Relaxed structures: I-42d ZnGeP2(101) on F-43m GaAs(110)

2 cells of ZnGeP2(101) on 3 of GaAs(110), with [010] along [001]; the film is strained by +4.0% and +0.0% in the plane and −1.4% along its normal. The learned potential PET-MAD placed the film on the substrate, for up to three pairs of terminations. DFT then relaxed up to 6 Å on each side of the interface, with the rest of the substrate held and the rest of the film rigid, and the same atoms of each slab alone.

The interface (36 As, 36 Ga, 20 Ge, 40 P and 20 Zn atoms), relaxed in r2SCAN+rVV10:
152
Lattice="0 5.6497 0 -11.9848 0 0 0 0 60.48" pbc="T T F"
As -7.998 1.229 6.773
As -4.003 1.229 6.773
As -0.008 1.229 6.773
Ga -9.995 2.421 7.442
Ga -6 2.421 7.442
Ga -2.005 2.421 7.442
Ga -7.991 0.015 8.927
Ga -3.996 0.015 8.927
Ga -0.001 0.015 8.927
As -9.99 4.246 9.026
As -5.995 4.246 9.026
As -2 4.246 9.026
As -7.991 1.387 10.992
As -3.996 1.387 10.992
As -0.001 1.387 10.992
Ga -9.987 2.811 11.024
Ga -5.992 2.811 11.024
Ga -1.998 2.811 11.024
Ga -7.99 0 13.006
Ga -3.995 0 13.006
Ga 0 0 13.006
As -9.987 4.237 13.006
As -5.992 4.237 13.006
As -1.997 4.237 13.006
As -7.99 1.412 15.003
As -3.995 1.412 15.003
As 0 1.412 15.003
Ga -9.987 2.825 15.003
Ga -5.992 2.825 15.003
Ga -1.997 2.825 15.003
Ga -7.99 0 17.001
Ga -3.995 0 17.001
Ga 0 0 17.001
As -9.987 4.237 17.001
As -5.992 4.237 17.001
As -1.997 4.237 17.001
As -7.99 1.412 18.998
As -3.995 1.412 18.998
As 0 1.412 18.998
Ga -9.987 2.825 18.998
Ga -5.992 2.825 18.998
Ga -1.997 2.825 18.998
Ga -7.99 0 20.996
Ga -3.995 0 20.996
Ga 0 0 20.996
As -9.987 4.237 20.996
As -5.992 4.237 20.996
As -1.997 4.237 20.996
As -7.99 1.412 22.993
As -3.995 1.412 22.993
As 0 1.412 22.993
Ga -9.987 2.825 22.993
Ga -5.992 2.825 22.993
Ga -1.997 2.825 22.993
As -2.003 4.279 24.927
Ga -11.967 0.013 25.021
Ga -7.977 0.001 25.023
As -9.969 4.234 24.982
As -6.006 4.214 25.038
Ga -4.031 5.642 24.95
Ga -2.04 2.819 26.848
As -4.01 1.366 26.929
As 0 1.498 27.002
Ga -9.909 2.8 26.957
As -7.941 1.355 27.103
Ga -5.978 2.784 27.054
As -2.097 4.321 28.738
As -9.977 4.311 28.844
Ga -0.036 0.005 28.924
Ga -4.065 0.132 29.066
Ga -7.989 0.04 29.231
As -6.001 4.173 29.17
P -1.749 2.785 30.4
Zn -3.758 1.63 30.833
Zn -10.36 3.889 31.108
P -5.736 2.887 31.172
P -11.82 0.024 31.414
Ge -7.619 1.341 31.526
Ge -1.605 4.284 32.09
P -3.405 0.042 32.586
P -9.29 2.648 32.613
Ge -5.249 4.357 33.027
Ge -11.225 1.467 33.165
P -7.022 0.128 33.515
P -0.997 2.875 33.834
Zn -8.761 4.32 34.273
Zn -2.864 1.5 34.351
P -4.679 2.941 34.845
P -10.612 0.043 34.909
Zn -6.447 1.454 35.443
Zn -0.417 4.322 35.568
P -2.254 0.05 36.103
P -8.247 2.874 36.103
Ge -10.041 1.468 36.683
Ge -4.048 4.293 36.683
P -5.856 0.01 37.282
P -11.848 2.835 37.282
Ge -1.676 1.47 37.872
Ge -7.669 4.295 37.872
P -9.46 0.05 38.456
P -3.467 2.874 38.456
Zn -5.289 1.472 39.066
Zn -11.281 4.297 39.066
P -1.098 0.089 39.664
P -7.09 2.914 39.664
Zn -8.887 1.47 40.268
Zn -2.895 4.295 40.268
P -4.717 0.05 40.876
P -10.71 2.874 40.876
Ge -0.519 1.468 41.457
Ge -6.511 4.293 41.457
P -8.319 0.01 42.056
P -2.326 2.835 42.056
Ge -4.139 1.47 42.645
Ge -10.131 4.295 42.645
P -11.922 0.05 43.23
P -5.93 2.874 43.23
Zn -7.751 1.472 43.84
Zn -1.759 4.297 43.84
P -3.561 0.089 44.438
P -9.553 2.914 44.438
Zn -11.35 1.47 45.042
Zn -5.358 4.295 45.042
P -7.18 0.05 45.65
P -1.188 2.874 45.65
Ge -2.982 1.468 46.231
Ge -8.974 4.293 46.231
P -10.781 0.01 46.83
P -4.789 2.835 46.83
Ge -6.602 1.47 47.419
Ge -0.609 4.295 47.419
P -2.401 0.05 48.004
P -8.393 2.874 48.004
Zn -10.239 1.548 48.552
Zn -4.228 4.282 48.616
P -5.998 0.053 49.22
P -0.036 2.965 49.249
Zn -1.848 1.497 49.795
Zn -7.771 4.21 49.868
P -9.597 0.117 50.252
P -3.642 2.876 50.411
Ge -11.381 4.488 50.947
Ge -5.306 1.316 51.087
P -1.251 0.158 51.663
P -7.202 2.575 51.666
Ge -9.137 1.29 52.201
Ge -2.916 4.126 52.315
Zn -1.094 2.35 52.841
P -10.541 3.318 52.838
Zn -6.894 4.467 52.977
P -4.786 5.609 52.955
P -9.154 5.006 53.732

The strained slab of I-42d ZnGeP2(101) alone (20 Ge, 40 P and 20 Zn atoms), relaxed in r2SCAN+rVV10:
80
Lattice="0 5.6497 0 -11.9848 0 0 0 0 38.4" pbc="T T F"
P -1.514 2.178 7.529
Zn -3.761 1.648 8.298
P -5.869 2.776 8.275
P -0.135 0.495 8.417
Zn -9.514 5.157 8.418
Ge -7.721 1.307 8.957
Ge -1.527 4.101 9.066
P -9.394 2.977 9.582
P -3.444 5.397 9.584
Ge -5.336 4.135 10.154
Ge -11.254 1.669 10.304
P -6.987 0.046 10.845
P -1.039 2.95 11.012
Zn -2.866 1.387 11.391
Zn -8.787 4.309 11.458
P -10.594 0.148 11.985
P -4.641 2.881 12.022
Zn -6.412 1.458 12.645
Zn -0.386 4.386 12.714
P -2.249 0.052 13.251
P -8.242 2.877 13.251
Ge -10.036 1.471 13.831
Ge -4.043 4.296 13.831
P -5.851 0.012 14.43
P -11.843 2.837 14.43
Ge -1.671 1.472 15.02
Ge -7.663 4.297 15.02
P -9.454 0.052 15.604
P -3.462 2.877 15.604
Zn -5.284 1.474 16.215
Zn -11.276 4.299 16.215
P -1.093 0.091 16.812
P -7.085 2.916 16.812
Zn -8.882 1.472 17.416
Zn -2.89 4.297 17.416
P -4.712 0.052 18.024
P -10.704 2.877 18.024
Ge -0.514 1.471 18.605
Ge -6.506 4.296 18.605
P -8.314 0.012 19.204
P -2.321 2.837 19.204
Ge -4.134 1.472 19.793
Ge -10.126 4.297 19.793
P -11.917 0.052 20.378
P -5.925 2.877 20.378
Zn -7.746 1.474 20.988
Zn -1.754 4.299 20.988
P -3.555 0.091 21.586
P -9.548 2.916 21.586
Zn -11.345 1.472 22.19
Zn -5.353 4.297 22.19
P -7.175 0.052 22.798
P -1.182 2.877 22.798
Ge -2.976 1.471 23.379
Ge -8.969 4.296 23.379
P -10.776 0.012 23.977
P -4.784 2.837 23.977
Ge -6.597 1.472 24.567
Ge -0.604 4.297 24.567
P -2.395 0.052 25.152
P -8.388 2.877 25.152
Zn -10.234 1.55 25.7
Zn -4.223 4.284 25.764
P -5.993 0.055 26.368
P -0.031 2.967 26.397
Zn -1.842 1.499 26.943
Zn -7.765 4.212 27.016
P -9.591 0.119 27.4
P -3.636 2.878 27.559
Ge -11.376 4.49 28.095
Ge -5.301 1.319 28.235
P -1.245 0.16 28.811
P -7.197 2.577 28.814
Ge -9.131 1.292 29.349
Ge -2.911 4.128 29.463
Zn -1.088 2.352 29.989
P -10.536 3.32 29.986
Zn -6.889 4.469 30.125
P -4.781 5.611 30.103
P -9.149 5.008 30.88

The interface (36 As, 36 Ga, 20 Ge, 40 P and 20 Zn atoms), relaxed in r2SCAN+rVV10:
152
Lattice="0 5.6497 0 -11.9848 0 0 0 0 61.44" pbc="T T F"
As -7.998 1.229 6.958
As -4.003 1.229 6.958
As -0.008 1.229 6.958
Ga -9.995 2.421 7.627
Ga -6 2.421 7.627
Ga -2.005 2.421 7.627
Ga -7.991 0.015 9.111
Ga -3.996 0.015 9.111
Ga -0.001 0.015 9.111
As -9.99 4.246 9.211
As -5.995 4.246 9.211
As -2 4.246 9.211
As -7.991 1.387 11.177
As -3.996 1.387 11.177
As -0.001 1.387 11.177
Ga -9.987 2.811 11.209
Ga -5.992 2.811 11.209
Ga -1.998 2.811 11.209
Ga -7.99 0 13.19
Ga -3.995 0 13.19
Ga 0 0 13.19
As -9.987 4.237 13.19
As -5.992 4.237 13.19
As -1.997 4.237 13.19
As -7.99 1.412 15.188
As -3.995 1.412 15.188
As 0 1.412 15.188
Ga -9.987 2.825 15.188
Ga -5.992 2.825 15.188
Ga -1.997 2.825 15.188
Ga -7.99 0 17.185
Ga -3.995 0 17.185
Ga 0 0 17.185
As -9.987 4.237 17.185
As -5.992 4.237 17.185
As -1.997 4.237 17.185
As -7.99 1.412 19.183
As -3.995 1.412 19.183
As 0 1.412 19.183
Ga -9.987 2.825 19.183
Ga -5.992 2.825 19.183
Ga -1.997 2.825 19.183
Ga -7.99 0 21.18
Ga -3.995 0 21.18
Ga 0 0 21.18
As -9.987 4.237 21.18
As -5.992 4.237 21.18
As -1.997 4.237 21.18
As -7.99 1.412 23.178
As -3.995 1.412 23.178
As 0 1.412 23.178
Ga -9.987 2.825 23.178
Ga -5.992 2.825 23.178
Ga -1.997 2.825 23.178
As -5.957 4.277 25.08
Ga -8.024 5.614 25.127
Ga -3.929 0.009 25.202
Ga -0.037 0.042 25.234
As -10.046 4.252 25.151
As -1.978 4.2 25.273
Ga -5.988 2.737 26.939
As -8.061 1.479 27.006
Ga -10.06 2.894 27.17
As -3.925 1.414 27.268
As -0.008 1.388 27.331
Ga -1.939 2.869 27.397
As -6.078 4.251 28.756
Ga -8.043 0.023 28.915
Ga -3.984 5.35 29.055
As -9.974 4.231 29.182
Ga -11.909 0.06 29.455
As -1.899 4.18 29.644
Zn -6.354 2.954 30.688
P -7.888 1.342 30.788
Zn -9.707 2.817 31.15
P -11.639 1.459 31.47
Ge -1.546 2.85 32.059
P -5.396 4.489 32.052
Ge -7.342 0.002 32.556
P -3.36 1.477 32.558
P -9.226 4.3 32.931
Ge -11.06 0.027 33.353
Ge -4.991 2.845 33.586
P -0.888 4.279 33.85
P -6.827 1.503 34.237
Zn -2.662 0.131 34.49
Zn -8.707 2.842 34.712
P -10.516 1.403 35.199
P -4.376 4.264 35.299
Zn -0.302 2.9 35.791
Zn -6.209 5.64 35.912
P -2.079 1.462 36.455
P -8.071 4.287 36.455
Ge -9.865 0.043 37.035
Ge -3.873 2.868 37.035
P -5.68 1.501 37.634
P -11.672 4.326 37.634
Ge -1.5 0.042 38.224
Ge -7.493 2.866 38.224
P -9.284 1.462 38.808
P -3.291 4.287 38.808
Zn -5.113 0.039 39.419
Zn -11.105 2.864 39.419
P -0.922 1.422 40.017
P -6.914 4.247 40.017
Zn -8.711 0.041 40.62
Zn -2.719 2.866 40.62
P -4.541 1.462 41.228
P -10.534 4.287 41.228
Ge -0.343 0.043 41.809
Ge -6.335 2.868 41.809
P -8.143 1.501 42.408
P -2.15 4.326 42.408
Ge -3.963 0.042 42.998
Ge -9.955 2.866 42.998
P -11.746 1.462 43.582
P -5.754 4.287 43.582
Zn -7.575 0.039 44.192
Zn -1.583 2.864 44.192
P -3.385 1.422 44.79
P -9.377 4.247 44.79
Zn -11.174 0.041 45.394
Zn -5.182 2.866 45.394
P -7.004 1.462 46.002
P -1.012 4.287 46.002
Ge -2.806 0.043 46.583
Ge -8.798 2.868 46.583
P -10.606 1.501 47.182
P -4.613 4.326 47.182
Ge -6.426 0.042 47.771
Ge -0.433 2.866 47.771
P -2.224 1.462 48.356
P -8.217 4.287 48.356
Zn -10.051 0.02 48.935
Zn -4.04 2.872 48.966
P -5.829 1.432 49.544
P -11.837 4.224 49.574
Zn -1.658 0.028 50.163
Zn -7.559 2.912 50.211
P -9.427 1.513 50.712
P -3.488 4.287 50.752
Ge -5.278 0.078 51.361
Ge -11.262 2.825 51.385
P -1.093 1.486 51.962
P -6.998 4.312 52.128
Ge -8.965 5.398 52.072
Ge -2.92 2.886 52.57
P -4.826 1.586 53.136
P -10.54 4.164 53.18
Zn -0.61 5.284 53.332
Zn -3.563 5.628 54.042
P -2.181 3.968 54.496

The strained slab of I-42d ZnGeP2(101) alone (20 Ge, 40 P and 20 Zn atoms), relaxed in r2SCAN+rVV10:
80
Lattice="0 5.6497 0 -11.9848 0 0 0 0 38.4" pbc="T T F"
P -8.112 1.133 7.101
Zn -6.724 2.8 7.533
Zn -9.655 2.455 8.293
P -11.714 1.343 8.437
P -5.474 4.406 8.474
Ge -7.369 0.066 9.031
P -3.292 1.498 9.483
Ge -1.312 2.559 9.563
P -9.187 4.313 9.638
Ge -10.996 0.005 10.22
Ge -5.024 2.905 10.246
P -6.808 1.464 10.853
P -0.86 4.355 10.875
Zn -2.727 0.094 11.391
Zn -8.628 2.86 11.443
P -10.44 1.406 12.022
P -4.465 4.266 12.053
Zn -6.254 0.051 12.647
Zn -0.245 2.848 12.666
P -2.078 1.467 13.248
P -8.07 4.291 13.248
Ge -9.864 0.048 13.828
Ge -3.872 2.872 13.828
P -5.679 1.506 14.427
P -11.672 4.331 14.427
Ge -1.5 0.046 15.017
Ge -7.492 2.871 15.017
P -9.283 1.467 15.601
P -3.291 4.291 15.601
Zn -5.112 0.044 16.212
Zn -11.105 2.869 16.212
P -0.921 1.427 16.81
P -6.914 4.252 16.81
Zn -8.711 0.046 17.413
Zn -2.718 2.87 17.413
P -4.541 1.467 18.021
P -10.533 4.291 18.021
Ge -0.342 0.048 18.602
Ge -6.335 2.872 18.602
P -8.142 1.506 19.201
P -2.15 4.331 19.201
Ge -3.962 0.046 19.791
Ge -9.955 2.871 19.791
P -11.746 1.467 20.375
P -5.754 4.291 20.375
Zn -7.575 0.044 20.985
Zn -1.582 2.869 20.985
P -3.384 1.427 21.584
P -9.377 4.252 21.584
Zn -11.174 0.046 22.187
Zn -5.181 2.87 22.187
P -7.004 1.467 22.795
P -1.011 4.291 22.795
Ge -2.805 0.048 23.376
Ge -8.798 2.872 23.376
P -10.605 1.506 23.975
P -4.613 4.331 23.975
Ge -6.425 0.046 24.564
Ge -0.433 2.871 24.564
P -2.224 1.467 25.149
P -8.216 4.291 25.149
Zn -10.05 0.025 25.728
Zn -4.039 2.876 25.759
P -5.829 1.437 26.337
P -11.836 4.228 26.367
Zn -1.658 0.033 26.956
Zn -7.558 2.917 27.004
P -9.427 1.517 27.506
P -3.487 4.292 27.545
Ge -5.278 0.083 28.154
Ge -11.261 2.83 28.178
P -1.093 1.491 28.755
P -6.998 4.316 28.921
Ge -8.965 5.403 28.865
Ge -2.919 2.891 29.363
P -4.825 1.591 29.929
P -10.539 4.169 29.973
Zn -0.609 5.288 30.125
Zn -3.563 5.633 30.835
P -2.18 3.973 31.289
